Relaxed point defects in ZnSnIn2N4 (I-42m)

Each is one defect in a periodic cell, named by the atoms that it adds and removes. Nearby atoms may have rearranged, and its site needn't be the most stable one. Unless it was free, the lattice is the bulk crystal's, which may come from another functional.

One N vacancy (In16N31Sn8Zn8, charge +1), loosely relaxed in r2SCAN+rVV10:
63
Lattice="-9.72 0 0 0 -9.72 0 -4.86 -4.86 9.7639" pbc="T T T"
Zn -4.859 -9.714 0.005
Sn -2.432 -7.291 0.002
Sn -7.295 -2.426 0.006
Sn -7.31 -7.311 0.09
N -3.651 -8.506 1.149
N -8.51 -3.646 1.148
N -6.051 -6.052 1.157
N -1.172 -6.107 1.153
N -3.66 -3.657 1.161
N -6.106 -1.172 1.158
N -1.225 -1.222 1.151
In -7.302 -9.651 2.434
In -2.432 -9.708 2.439
In -9.638 -7.312 2.413
In -4.841 -7.274 2.448
In -2.41 -4.872 2.437
In -7.273 -4.838 2.444
In -9.71 -2.429 2.439
In -4.867 -2.409 2.443
N -8.496 -10.903 3.705
N -3.629 -10.933 3.725
N -10.897 -8.487 3.694
N -6.069 -8.481 3.736
N -8.479 -6.077 3.725
N -3.624 -6.073 3.739
N -10.935 -3.632 3.719
N -6.079 -3.62 3.738
Zn -7.287 -12.13 4.879
Sn -9.717 -9.712 4.892
Sn -4.853 -9.725 4.878
Zn -12.127 -7.28 4.866
Zn -7.28 -7.282 4.893
Sn -9.725 -4.861 4.865
Sn -4.849 -4.844 4.876
Zn -12.142 -2.426 4.869
N -10.94 -10.935 6.031
N -6.07 -10.938 6.038
N -8.497 -8.491 6.035
N -3.61 -8.503 6.021
N -10.935 -6.073 6.03
N -6.07 -6.065 6.031
N -8.526 -3.624 6.023
N -3.629 -3.628 6.027
In -9.743 -12.145 7.344
In -4.84 -12.145 7.321
In -12.143 -9.73 7.34
In -7.289 -9.723 7.318
In -9.722 -7.287 7.321
In -4.857 -7.311 7.292
In -7.316 -4.857 7.291
In -12.143 -4.844 7.312
N -6.071 -13.371 8.604
N -13.352 -10.956 8.648
N -8.506 -10.93 8.616
N -10.932 -8.498 8.623
N -6.062 -8.514 8.613
N -13.37 -6.061 8.604
N -8.514 -6.061 8.615
N -10.96 -13.368 8.652
Zn -5.065 -5.061 9.56
Zn -14.569 -9.722 9.761
Zn -9.721 -9.718 9.758
Sn -7.314 -7.316 9.754

One Zn vacancy (In16N32Sn8Zn7, charge -2), relaxed in r2SCAN+rVV10:
63
Lattice="-9.72 0 0 0 -9.72 0 -4.86 -4.86 9.7639" pbc="T T T"
Sn -7.281 -7.284 0.012
Sn -2.433 -2.436 0.012
N -6.043 -6.042 1.148
N -8.494 -3.66 1.15
N -3.675 -3.674 1.148
N -6.056 -1.223 1.149
N -3.66 -8.494 1.151
N -8.417 -8.415 1.222
N -1.223 -6.056 1.151
N -1.302 -1.301 1.224
In -7.299 -9.714 2.407
In -2.419 -9.726 2.41
In -9.711 -7.298 2.409
In -4.867 -7.283 2.441
In -7.283 -4.867 2.441
In -2.433 -4.851 2.441
In -9.722 -2.418 2.408
In -4.849 -2.433 2.441
N -8.486 -10.949 3.725
N -3.644 -10.935 3.735
N -10.946 -8.491 3.723
N -6.073 -8.503 3.732
N -8.501 -6.073 3.735
N -3.64 -6.077 3.741
N -10.934 -3.644 3.732
N -6.074 -3.642 3.739
Sn -9.716 -9.72 4.854
Sn -4.859 -9.719 4.878
Zn -12.149 -7.289 4.888
Zn -7.288 -7.29 4.867
Sn -9.718 -4.859 4.878
Sn -4.856 -4.859 4.9
Zn -7.284 -2.433 4.89
Zn -2.423 -2.426 4.866
N -10.932 -10.934 6.017
N -6.073 -10.934 6.024
N -8.501 -8.504 6.017
N -3.644 -8.505 6.023
N -10.932 -6.074 6.023
N -6.085 -6.087 6.032
N -8.503 -3.644 6.024
N -3.628 -3.629 6.031
In -4.862 -12.161 7.347
In -9.708 -12.145 7.314
In -12.142 -9.709 7.313
In -7.292 -9.728 7.315
In -9.726 -7.295 7.313
In -4.852 -7.279 7.348
In -12.158 -4.865 7.347
In -7.276 -4.855 7.347
N -6.159 -13.278 8.533
N -13.278 -6.158 8.533
N -10.913 -13.356 8.607
N -13.352 -10.918 8.604
N -8.532 -10.905 8.608
N -10.901 -8.535 8.608
N -6.081 -8.524 8.608
N -8.52 -6.085 8.604
Sn -7.292 -12.145 9.743
Sn -12.143 -7.294 9.742
Zn -14.576 -9.721 9.758
Zn -9.717 -9.719 9.759
Zn -9.715 -4.861 9.759

One Zn vacancy (In16N32Sn8Zn7, charge -1, atomic moments summing to 0.7 μB), loosely relaxed in r2SCAN+rVV10:
63
Lattice="-9.72 0 0 0 -9.72 0 -4.86 -4.86 9.7639" pbc="T T T"
N -3.662 -8.493 1.145
N -1.223 -6.053 1.144
N -6.046 -6.046 1.146
N -8.491 -3.66 1.143
N -3.67 -3.671 1.148
N -6.055 -1.225 1.142
N -8.37 -8.367 1.272
N -1.353 -1.35 1.278
In -7.275 -9.739 2.426
In -2.445 -9.703 2.431
In -9.736 -7.272 2.429
In -4.86 -7.285 2.443
In -7.283 -4.861 2.441
In -2.431 -4.856 2.443
In -9.699 -2.442 2.428
In -4.856 -2.434 2.441
N -8.487 -10.95 3.727
N -3.646 -10.943 3.735
N -10.946 -8.491 3.724
N -6.075 -8.498 3.729
N -8.494 -6.073 3.733
N -3.64 -6.077 3.737
N -10.938 -3.643 3.731
N -6.073 -3.644 3.735
Sn -9.716 -9.72 4.86
Sn -4.86 -9.719 4.882
Zn -12.152 -7.285 4.889
Zn -7.285 -7.288 4.872
Sn -9.717 -4.859 4.881
Sn -4.856 -4.86 4.898
Zn -7.28 -2.437 4.89
Zn -2.426 -2.429 4.872
N -10.935 -10.935 6.015
N -6.073 -10.939 6.021
N -8.499 -8.5 6.014
N -3.647 -8.5 6.019
N -10.936 -6.071 6.019
N -6.083 -6.085 6.031
N -8.498 -3.645 6.021
N -3.63 -3.632 6.031
In -4.868 -12.167 7.344
In -9.706 -12.146 7.305
In -12.143 -9.705 7.305
In -7.291 -9.73 7.306
In -9.73 -7.294 7.305
In -4.845 -7.271 7.346
In -12.165 -4.872 7.345
In -7.268 -4.849 7.345
N -10.912 -13.362 8.599
N -6.139 -13.297 8.559
N -13.359 -10.913 8.595
N -8.532 -10.905 8.603
N -10.899 -8.537 8.606
N -6.075 -8.524 8.6
N -13.296 -6.139 8.557
N -8.522 -6.078 8.596
Sn -12.126 -12.127 9.731
Sn -7.292 -12.144 9.738
Zn -9.714 -9.722 9.745
Sn -12.141 -7.295 9.732
Sn -7.308 -7.31 9.734
Zn -4.855 -9.719 9.756
Zn -9.715 -4.86 9.755

One Sn vacancy (In16N32Sn7Zn8, charge -4), loosely relaxed in r2SCAN+rVV10:
63
Lattice="-9.72 0 0 0 -9.72 0 -4.86 -4.86 9.7639" pbc="T T T"
Zn -9.72 -9.722 0.034
Sn -2.427 -7.293 0
N -3.643 -8.529 1.134
N -6.061 -6.063 1.149
N -1.19 -6.077 1.134
N -3.655 -3.658 1.15
N -8.53 -3.646 1.129
N -6.074 -1.19 1.127
N -8.496 -8.498 1.161
N -1.223 -1.225 1.163
In -4.832 -7.302 2.425
In -2.417 -4.888 2.425
In -7.302 -4.835 2.422
In -4.886 -2.417 2.423
In -7.35 -9.746 2.522
In -2.369 -9.701 2.52
In -9.74 -7.352 2.52
In -9.694 -2.37 2.523
N -8.392 -11.048 3.707
N -3.666 -10.959 3.717
N -6.05 -8.484 3.713
N -11.064 -8.377 3.697
N -8.481 -6.055 3.716
N -3.657 -6.063 3.723
N -10.956 -3.671 3.715
N -6.059 -3.661 3.716
Zn -12.151 -12.151 4.898
Sn -4.858 -9.719 4.879
Zn -7.292 -7.292 4.897
Zn -2.426 -7.293 4.874
Sn -9.72 -4.863 4.879
Sn -4.862 -4.861 4.877
Zn -7.298 -2.423 4.864
N -11.061 -11.048 6.048
N -6.055 -10.951 6.043
N -3.67 -8.485 6.05
N -8.395 -8.383 6.045
N -10.954 -6.051 6.05
N -6.059 -6.054 6.044
N -8.488 -3.666 6.044
N -3.669 -3.663 6.045
In -9.746 -12.082 7.232
In -12.091 -9.744 7.241
In -7.357 -9.691 7.232
In -9.694 -7.35 7.242
In -4.84 -12.135 7.337
In -4.887 -7.3 7.337
In -7.304 -4.881 7.337
In -12.139 -4.832 7.337
N -10.91 -13.362 8.628
N -6.062 -13.378 8.616
N -13.37 -10.91 8.631
N -8.498 -10.941 8.595
N -10.939 -8.5 8.601
N -6.078 -8.529 8.628
N -13.378 -6.061 8.612
N -8.53 -6.07 8.631
Zn -9.717 -9.721 9.73
Zn -9.721 -14.576 9.76
Sn -12.146 -12.144 9.76
Zn -4.864 -9.718 9.76
Sn -12.154 -7.286 9.761
Sn -7.295 -7.293 9.759

One Sn vacancy (In16N32Sn7Zn8, charge -2, atomic moments summing to 1.4 μB), relaxed in r2SCAN+rVV10:
63
Lattice="-9.72 0 0 0 -9.72 0 -4.86 -4.86 9.7639" pbc="T T T"
Zn -9.724 -9.719 0.025
Sn -7.292 -7.279 0
Sn -2.419 -7.301 0.012
N -3.648 -8.535 1.131
N -6.065 -6.061 1.145
N -1.186 -6.072 1.13
N -3.657 -3.653 1.146
N -8.53 -3.635 1.139
N -6.086 -1.19 1.138
N -8.511 -8.492 1.153
N -1.23 -1.211 1.156
In -4.834 -7.297 2.418
In -2.422 -4.886 2.418
In -7.301 -4.843 2.422
In -4.877 -2.418 2.422
In -7.336 -9.707 2.485
In -2.37 -9.684 2.521
In -9.757 -7.351 2.52
In -9.733 -2.385 2.486
N -8.343 -11.097 3.669
N -3.661 -10.952 3.716
N -6.059 -8.484 3.712
N -11.023 -8.417 3.741
N -8.488 -6.06 3.714
N -3.66 -6.06 3.717
N -10.956 -3.661 3.714
N -6.072 -3.648 3.714
Sn -4.859 -9.719 4.871
Zn -7.274 -7.272 4.852
Zn -2.425 -7.293 4.853
Sn -9.722 -4.863 4.871
Sn -4.865 -4.857 4.867
Zn -7.269 -2.45 4.898
Zn -2.45 -2.447 4.851
N -6.054 -10.951 6.039
N -3.671 -8.48 6.035
N -6.074 -6.062 6.034
N -10.96 -6.049 6.036
N -8.489 -3.665 6.038
N -3.659 -3.648 6.035
N -11.104 -11.118 6.119
N -8.324 -8.338 6.117
In -9.702 -12.136 7.29
In -4.844 -12.142 7.337
In -12.126 -9.697 7.265
In -7.304 -9.737 7.29
In -9.742 -7.314 7.265
In -4.88 -7.29 7.329
In -7.297 -4.875 7.337
In -12.151 -4.841 7.33
N -10.926 -13.361 8.619
N -6.063 -13.377 8.612
N -13.358 -10.902 8.61
N -8.5 -10.94 8.609
N -10.936 -8.504 8.603
N -6.079 -8.515 8.619
N -13.381 -6.06 8.61
N -8.537 -6.082 8.61
Zn -9.717 -9.72 9.743
Zn -9.727 -14.576 9.76
Zn -4.864 -9.713 9.761
Sn -12.16 -7.281 9.76
Sn -7.3 -7.288 9.763

One Sn vacancy (In16N32Sn7Zn8, charge -3, atomic moments summing to 0.7 μB), loosely relaxed in r2SCAN+rVV10:
63
Lattice="-9.72 0 0 0 -9.72 0 -4.86 -4.86 9.7639" pbc="T T T"
Zn -9.721 -9.723 0.033
Sn -7.29 -7.284 0.002
Sn -2.423 -7.298 0.007
Sn -7.299 -2.422 0.005
Sn -2.436 -2.43 0.002
N -3.644 -8.532 1.132
N -6.064 -6.062 1.148
N -1.189 -6.076 1.132
N -3.657 -3.655 1.15
N -8.534 -3.648 1.123
N -6.072 -1.186 1.123
N -8.5 -8.499 1.159
N -1.222 -1.222 1.162
In -4.834 -7.301 2.421
In -2.419 -4.886 2.422
In -7.303 -4.832 2.421
In -4.888 -2.416 2.421
In -7.351 -9.748 2.51
In -2.365 -9.694 2.519
In -9.747 -7.356 2.518
In -9.692 -2.371 2.511
N -8.375 -11.066 3.696
N -3.665 -10.954 3.714
N -6.058 -8.487 3.709
N -11.045 -8.395 3.719
N -8.487 -6.056 3.713
N -3.656 -6.065 3.721
N -10.954 -3.663 3.711
N -6.059 -3.661 3.717
Sn -4.862 -9.719 4.873
Zn -7.287 -7.285 4.863
Zn -2.425 -7.294 4.866
Sn -9.72 -4.859 4.872
Sn -4.859 -4.862 4.871
Zn -7.286 -2.434 4.869
Zn -2.435 -2.433 4.865
N -6.055 -10.954 6.04
N -3.673 -8.483 6.042
N -6.071 -6.065 6.036
N -10.957 -6.047 6.042
N -8.486 -3.665 6.04
N -3.656 -3.65 6.036
N -11.091 -11.081 6.095
N -8.36 -8.35 6.094
In -9.719 -12.11 7.261
In -4.845 -12.141 7.335
In -12.118 -9.714 7.264
In -7.33 -9.721 7.261
In -9.725 -7.321 7.265
In -4.882 -7.296 7.335
In -7.299 -4.875 7.335
In -12.144 -4.838 7.335
N -10.917 -13.356 8.619
N -6.061 -13.379 8.615
N -13.366 -10.913 8.619
N -8.5 -10.94 8.604
N -10.939 -8.501 8.605
N -6.084 -8.523 8.619
N -13.38 -6.06 8.611
N -8.527 -6.074 8.618
Zn -9.718 -9.719 9.74
Zn -9.721 -14.573 9.755
Zn -4.867 -9.719 9.755

One Sn vacancy (In16N32Sn7Zn8, charge -1, atomic moments summing to 2.1 μB), relaxed in r2SCAN+rVV10:
63
Lattice="-9.72 0 0 0 -9.72 0 -4.86 -4.86 9.7639" pbc="T T T"
Zn -9.719 -9.724 0.014
Sn -7.296 -2.425 0
Zn -4.866 -0.001 -0.001
N -8.501 -8.504 1.147
N -3.643 -8.523 1.142
N -6.063 -6.063 1.149
N -1.198 -6.077 1.139
N -3.656 -3.655 1.149
N -8.524 -3.641 1.15
N -6.08 -1.197 1.15
N -1.216 -1.22 1.151
In -4.842 -7.29 2.425
In -2.429 -4.878 2.424
In -7.288 -4.845 2.43
In -4.874 -2.431 2.43
In -2.428 -9.754 2.457
In -7.306 -9.698 2.478
In -9.687 -7.291 2.454
In -9.742 -2.415 2.48
N -8.338 -11.102 3.647
N -11.156 -8.283 3.597
N -3.657 -10.958 3.728
N -6.052 -8.485 3.722
N -8.483 -6.063 3.726
N -3.658 -6.062 3.725
N -10.955 -3.671 3.723
N -6.07 -3.649 3.727
Sn -4.856 -9.72 4.883
Zn -7.271 -7.282 4.862
Zn -2.471 -7.249 4.918
Sn -9.721 -4.866 4.884
Sn -4.863 -4.858 4.885
Zn -2.438 -2.452 4.863
Zn -7.269 -2.45 4.907
N -6.057 -10.95 6.041
N -3.66 -8.487 6.044
N -10.954 -6.061 6.045
N -6.074 -6.071 6.04
N -8.49 -3.664 6.04
N -3.65 -3.649 6.042
N -11.088 -11.087 6.096
N -8.356 -8.353 6.095
In -9.709 -12.124 7.279
In -4.844 -12.143 7.338
In -12.119 -9.708 7.283
In -7.316 -9.729 7.28
In -9.731 -7.32 7.284
In -4.876 -7.295 7.338
In -7.298 -4.876 7.338
In -12.145 -4.844 7.34
N -10.913 -13.365 8.621
N -6.062 -13.379 8.615
N -13.361 -10.909 8.62
N -8.502 -10.938 8.607
N -10.934 -8.506 8.615
N -6.075 -8.526 8.62
N -13.377 -6.065 8.615
N -8.531 -6.078 8.621
Zn -9.715 -9.723 9.745
Sn -7.284 -12.158 9.762
Sn -12.137 -12.14 9.755
Zn -4.859 -9.714 9.762
Sn -7.299 -7.301 9.756

One In vacancy (In15N32Sn8Zn8, charge -3), loosely relaxed in r2SCAN+rVV10:
63
Lattice="-9.72 0 0 0 -9.72 0 -4.86 -4.86 9.7639" pbc="T T T"
Zn -9.708 -9.705 0.013
Zn -4.87 -9.7 0.008
Sn -7.356 -7.314 0.039
Sn -2.359 -7.27 0.041
Zn -4.849 -4.882 0.01
Zn -0.006 -4.876 0.014
Sn -7.278 -2.421 0.011
Sn -2.439 -2.441 0.013
N -8.542 -8.542 1.09
N -3.635 -8.509 1.141
N -6.083 -6.072 1.141
N -1.184 -6.029 1.091
N -8.501 -3.638 1.147
N -1.215 -1.224 1.148
N -3.646 -3.664 1.17
N -6.076 -1.194 1.167
In -7.373 -9.636 2.418
In -4.859 -7.291 2.424
In -2.352 -4.941 2.421
In -4.862 -2.428 2.435
In -2.353 -9.649 2.457
In -7.367 -4.937 2.457
In -9.718 -2.432 2.453
N -8.502 -10.925 3.737
N -3.628 -10.942 3.711
N -6.071 -8.505 3.728
N -3.651 -6.076 3.732
N -10.938 -3.655 3.737
N -6.094 -3.638 3.708
N -10.985 -8.476 3.78
N -8.457 -6.103 3.785
Sn -9.746 -9.65 4.833
Sn -9.693 -4.927 4.837
Sn -4.853 -9.732 4.861
Zn -12.134 -7.301 4.863
Zn -7.306 -7.28 4.866
Sn -4.87 -4.848 4.862
Zn -12.129 -2.422 4.867
Zn -7.311 -2.436 4.869
N -10.922 -10.938 6.028
N -6.08 -10.946 6.026
N -3.664 -8.512 6.043
N -6.062 -6.068 6.042
N -8.519 -3.638 6.031
N -3.641 -3.633 6.024
N -8.487 -8.51 6.05
N -10.952 -6.072 6.05
In -4.859 -12.151 7.329
In -9.72 -12.148 7.32
In -12.133 -9.723 7.306
In -7.293 -9.736 7.334
In -9.719 -7.292 7.313
In -4.862 -7.29 7.319
In -7.306 -4.855 7.309
In -12.144 -4.845 7.331
N -10.929 -13.352 8.612
N -6.077 -13.387 8.592
N -8.506 -10.95 8.615
N -13.358 -10.916 8.588
N -10.92 -8.513 8.619
N -6.076 -8.495 8.603
N -13.358 -6.092 8.595
N -8.516 -6.071 8.618

One In vacancy (In15N32Sn8Zn8, charge -1, atomic moments summing to 1.4 μB), loosely relaxed in r2SCAN+rVV10:
63
Lattice="-9.72 0 0 0 -9.72 0 -4.86 -4.86 9.7639" pbc="T T T"
Zn -4.863 -9.702 0.005
Sn -2.366 -7.261 0.032
Zn -4.845 -4.873 0.006
Zn -0.018 -4.877 0.016
Sn -7.284 -2.427 0.008
Sn -2.444 -2.441 0.007
N -8.462 -8.631 1.021
N -3.642 -8.498 1.134
N -1.155 -6.067 1.108
N -8.514 -3.637 1.144
N -1.22 -1.217 1.148
N -6.084 -6.066 1.152
N -3.647 -3.663 1.167
N -6.078 -1.191 1.161
In -2.38 -9.657 2.423
In -4.851 -7.286 2.427
In -7.355 -4.902 2.434
In -2.352 -4.945 2.4
In -9.731 -2.435 2.446
In -4.854 -2.431 2.436
In -7.31 -9.695 2.469
N -8.509 -10.938 3.737
N -3.617 -10.926 3.71
N -6.065 -8.498 3.733
N -3.646 -6.069 3.725
N -10.947 -3.657 3.725
N -6.108 -3.638 3.71
N -11.009 -8.51 3.831
N -8.413 -6.086 3.835
Sn -9.704 -9.688 4.879
Sn -4.848 -9.727 4.872
Zn -7.275 -7.314 4.901
Zn -2.435 -7.262 4.877
Sn -9.74 -4.904 4.858
Sn -4.866 -4.847 4.857
Zn -12.136 -2.427 4.861
Zn -7.309 -2.438 4.88
N -10.935 -10.935 6.021
N -6.083 -10.941 6.019
N -3.646 -8.49 6.031
N -6.07 -6.063 6.031
N -8.531 -3.653 6.021
N -3.643 -3.629 6.015
N -8.483 -8.507 6.061
N -10.956 -6.078 6.056
In -4.866 -12.152 7.315
In -9.725 -12.148 7.323
In -12.138 -9.71 7.307
In -7.284 -9.736 7.345
In -9.719 -7.292 7.326
In -4.866 -7.28 7.322
In -7.31 -4.858 7.312
In -12.156 -4.843 7.32
N -10.951 -13.357 8.623
N -6.082 -13.38 8.585
N -13.376 -10.905 8.577
N -8.514 -10.95 8.609
N -10.926 -8.511 8.622
N -6.071 -8.489 8.604
N -13.365 -6.065 8.613
N -8.521 -6.066 8.62
Zn -4.904 -4.872 9.74
Sn -12.18 -12.105 9.754

One In vacancy (In15N32Sn8Zn8, charge -2, atomic moments summing to 0.7 μB), loosely relaxed in r2SCAN+rVV10:
63
Lattice="-9.72 0 0 0 -9.72 0 -4.86 -4.86 9.7639" pbc="T T T"
Zn -9.707 -9.698 0.011
Zn -4.868 -9.7 0.004
Sn -7.363 -7.32 0.035
Sn -2.356 -7.265 0.035
Zn -4.85 -4.884 0.004
Zn -0.009 -4.884 0.012
Sn -7.282 -2.422 0.005
Sn -2.436 -2.441 0.007
N -8.55 -8.534 1.105
N -3.634 -8.502 1.136
N -6.086 -6.079 1.135
N -1.177 -6.039 1.103
N -8.509 -3.64 1.143
N -1.212 -1.218 1.144
N -3.648 -3.663 1.162
N -6.074 -1.198 1.161
In -7.363 -9.643 2.405
In -2.356 -9.648 2.426
In -4.86 -7.29 2.42
In -7.36 -4.929 2.422
In -2.361 -4.937 2.408
In -9.721 -2.43 2.444
In -4.86 -2.429 2.425
N -8.498 -10.928 3.727
N -3.613 -10.931 3.702
N -6.07 -8.509 3.723
N -3.652 -6.073 3.727
N -10.943 -3.652 3.726
N -6.107 -3.648 3.7
N -11.016 -8.497 3.843
N -8.415 -6.07 3.854
Sn -9.706 -9.679 4.862
Sn -4.853 -9.733 4.858
Zn -7.276 -7.315 4.89
Zn -2.441 -7.268 4.889
Sn -9.736 -4.896 4.868
Sn -4.867 -4.847 4.859
Zn -12.133 -2.424 4.863
Zn -7.306 -2.434 4.863
N -10.925 -10.935 6.017
N -6.078 -10.949 6.016
N -3.657 -8.513 6.034
N -6.067 -6.067 6.032
N -8.514 -3.642 6.019
N -3.641 -3.631 6.016
N -8.482 -8.509 6.06
N -10.957 -6.072 6.061
In -4.859 -12.152 7.325
In -9.72 -12.149 7.323
In -12.138 -9.725 7.312
In -7.282 -9.741 7.34
In -9.719 -7.293 7.326
In -4.861 -7.291 7.317
In -7.302 -4.855 7.314
In -12.156 -4.84 7.34
N -10.93 -13.351 8.609
N -6.075 -13.385 8.589
N -8.505 -10.951 8.609
N -13.361 -10.919 8.586
N -10.924 -8.516 8.618
N -6.072 -8.496 8.601
N -13.367 -6.09 8.595
N -8.515 -6.069 8.617

One interstitial N atom (In16N33Sn8Zn8, charge +1, atomic moments summing to 1.5 μB), loosely relaxed in r2SCAN+rVV10:
65
Lattice="-9.72 0 0 0 -9.72 0 -4.86 -4.86 9.7639" pbc="T T T"
Zn -0.03 -9.715 0.005
Sn -7.322 -7.293 0.002
N -8.538 -8.514 1.149
N -3.707 -8.518 1.144
N -6.075 -6.091 1.143
N -1.323 -6.146 1.137
N -3.682 -3.648 1.148
N -1.283 -1.17 1.136
N -9.263 -3.835 1.236
N -6.012 -1.139 1.17
N -8.016 -3.496 1.267
In -7.327 -9.731 2.442
In -2.498 -9.682 2.447
In -9.758 -7.289 2.417
In -2.475 -4.885 2.426
In -4.88 -7.322 2.452
In -4.862 -2.427 2.459
In -7.137 -4.99 2.604
In -9.991 -2.289 2.618
N -8.546 -10.948 3.737
N -10.975 -8.487 3.721
N -6.12 -8.51 3.733
N -8.542 -6.089 3.731
N -3.667 -6.099 3.736
N -3.663 -10.927 3.75
N -11.065 -3.663 3.797
N -6.047 -3.629 3.789
Zn -2.504 -12.131 4.93
Sn -9.767 -9.697 4.883
Sn -4.897 -9.718 4.894
Zn -7.304 -7.306 4.885
Zn -2.458 -7.295 4.887
Sn -9.761 -4.857 4.874
Sn -4.84 -4.877 4.918
Zn -7.32 -2.441 4.881
N -10.98 -10.922 6.031
N -6.119 -10.947 6.027
N -8.521 -8.501 5.996
N -3.671 -8.497 6.037
N -10.972 -6.08 6.026
N -6.097 -6.09 6.03
N -8.538 -3.642 6.015
N -3.672 -3.629 6.063
In -9.765 -12.154 7.297
In -4.911 -12.162 7.321
In -12.183 -9.708 7.328
In -7.362 -9.745 7.285
In -9.701 -7.277 7.265
In -4.889 -7.306 7.33
In -7.315 -4.864 7.295
In -12.167 -4.837 7.303
N -10.961 -13.363 8.61
N -6.104 -13.392 8.607
N -13.408 -10.928 8.611
N -8.561 -10.943 8.594
N -10.894 -8.509 8.57
N -6.157 -8.516 8.565
N -13.393 -6.061 8.61
N -8.539 -6.06 8.593
Zn -5.132 -9.922 9.577
Sn -11.956 -7.114 9.625
Zn -9.714 -14.544 9.738
Sn -7.37 -12.2 9.729
Zn -9.734 -9.727 9.758
Sn -7.336 -7.289 9.751

One interstitial N atom (In16N33Sn8Zn8, charge +3), loosely relaxed in r2SCAN+rVV10:
65
Lattice="-9.72 0 0 0 -9.72 0 -4.86 -4.86 9.7639" pbc="T T T"
N -9.259 -8.62 1.128
N -3.659 -8.506 1.138
N -1.24 -6.042 1.125
N -8.518 -3.653 1.138
N -3.676 -3.647 1.123
N -1.269 -1.263 1.123
N -6.065 -1.209 1.121
N -8.119 -8.505 1.153
N -6.017 -6.013 1.195
In -2.459 -9.746 2.406
In -2.49 -4.803 2.439
In -4.836 -2.463 2.439
In -9.744 -2.45 2.408
In -4.842 -7.307 2.455
In -7.316 -4.84 2.451
In -7.046 -9.994 2.718
In -10.052 -7.014 2.748
N -8.548 -10.985 3.746
N -3.644 -10.947 3.719
N -3.644 -6.07 3.723
N -10.958 -3.628 3.715
N -6.087 -3.636 3.719
N -11.016 -8.543 3.76
N -6.057 -8.49 3.771
N -8.506 -6.057 3.763
Sn -9.729 -9.72 4.881
Sn -4.807 -9.731 4.916
Zn -7.307 -7.3 4.898
Zn -2.486 -7.244 4.916
Sn -4.871 -4.855 4.877
Sn -9.739 -4.797 4.907
Zn -7.258 -2.456 4.899
Zn -2.441 -2.426 4.87
N -10.956 -10.937 6.018
N -6.071 -10.939 6.023
N -8.516 -8.503 6.019
N -3.638 -8.463 6.025
N -10.949 -6.06 6.018
N -6.091 -6.083 6.011
N -8.475 -3.627 6.014
N -3.645 -3.633 6.016
In -9.66 -12.118 7.244
In -4.852 -12.16 7.3
In -12.135 -9.656 7.261
In -7.29 -9.721 7.296
In -9.733 -7.282 7.296
In -4.892 -7.308 7.291
In -7.326 -4.889 7.276
In -12.17 -4.847 7.299
N -10.88 -13.374 8.568
N -6.097 -13.367 8.577
N -13.368 -10.899 8.587
N -8.523 -10.917 8.601
N -10.938 -8.499 8.607
N -6.072 -8.529 8.599
N -13.384 -6.069 8.588
N -8.532 -6.067 8.593
Zn -5.178 -5.166 9.45
Sn -11.832 -11.851 9.499
Sn -7.318 -12.15 9.745
Zn -9.683 -9.657 9.724
Sn -7.336 -7.332 9.709
Zn -9.698 -4.858 9.749
Zn -4.858 -9.702 9.753
Sn -12.173 -7.296 9.752

One interstitial N atom (In16N33Sn8Zn8, charge -1), loosely relaxed in r2SCAN+rVV10:
65
Lattice="-9.72 0 0 0 -9.72 0 -4.86 -4.86 9.7639" pbc="T T T"
N -3.649 -8.506 1.143
N -1.209 -6.065 1.14
N -5.938 -5.944 1.122
N -8.506 -3.646 1.142
N -1.298 -1.296 1.138
N -6.068 -1.205 1.14
N -3.653 -3.654 1.156
N -9.064 -9.028 1.441
N -7.941 -7.974 1.491
In -2.394 -9.708 2.423
In -4.909 -7.309 2.425
In -7.308 -4.916 2.417
In -2.438 -4.863 2.438
In -9.707 -2.393 2.423
In -4.863 -2.438 2.433
In -7.275 -9.778 2.505
In -9.792 -7.284 2.504
N -3.625 -10.948 3.709
N -3.659 -6.086 3.717
N -6.092 -3.658 3.708
N -10.943 -3.628 3.71
N -8.493 -11.01 3.816
N -11.025 -8.49 3.827
N -6.044 -8.529 3.784
N -8.529 -6.06 3.772
Sn -9.729 -9.725 4.859
Sn -4.819 -9.741 4.889
Zn -7.294 -7.299 4.851
Zn -2.479 -7.262 4.911
Sn -4.869 -4.863 4.865
Sn -9.732 -4.826 4.884
Zn -7.259 -2.467 4.898
Zn -2.425 -2.429 4.863
N -6.048 -10.962 6.027
N -10.945 -10.942 6.029
N -8.503 -8.504 6.015
N -3.654 -8.495 6.043
N -10.959 -6.054 6.023
N -6.088 -6.084 6.015
N -8.483 -3.644 6.03
N -3.644 -3.638 6.013
In -4.841 -12.159 7.331
In -9.675 -12.13 7.277
In -12.127 -9.681 7.29
In -7.272 -9.729 7.278
In -9.728 -7.277 7.278
In -4.882 -7.303 7.303
In -7.306 -4.88 7.304
In -12.156 -4.842 7.316
N -10.88 -13.361 8.553
N -6.093 -13.381 8.572
N -13.353 -10.887 8.565
N -8.481 -10.922 8.589
N -10.918 -8.482 8.596
N -6.076 -8.529 8.598
N -13.372 -6.089 8.564
N -8.529 -6.081 8.595
Sn -11.982 -11.995 9.668
Zn -9.657 -9.663 9.722
Sn -7.331 -7.332 9.735
Zn -4.984 -4.988 9.672
Zn -9.721 -14.571 9.755
Sn -7.279 -12.157 9.756
Zn -14.568 -9.722 9.758
Sn -12.156 -7.277 9.756
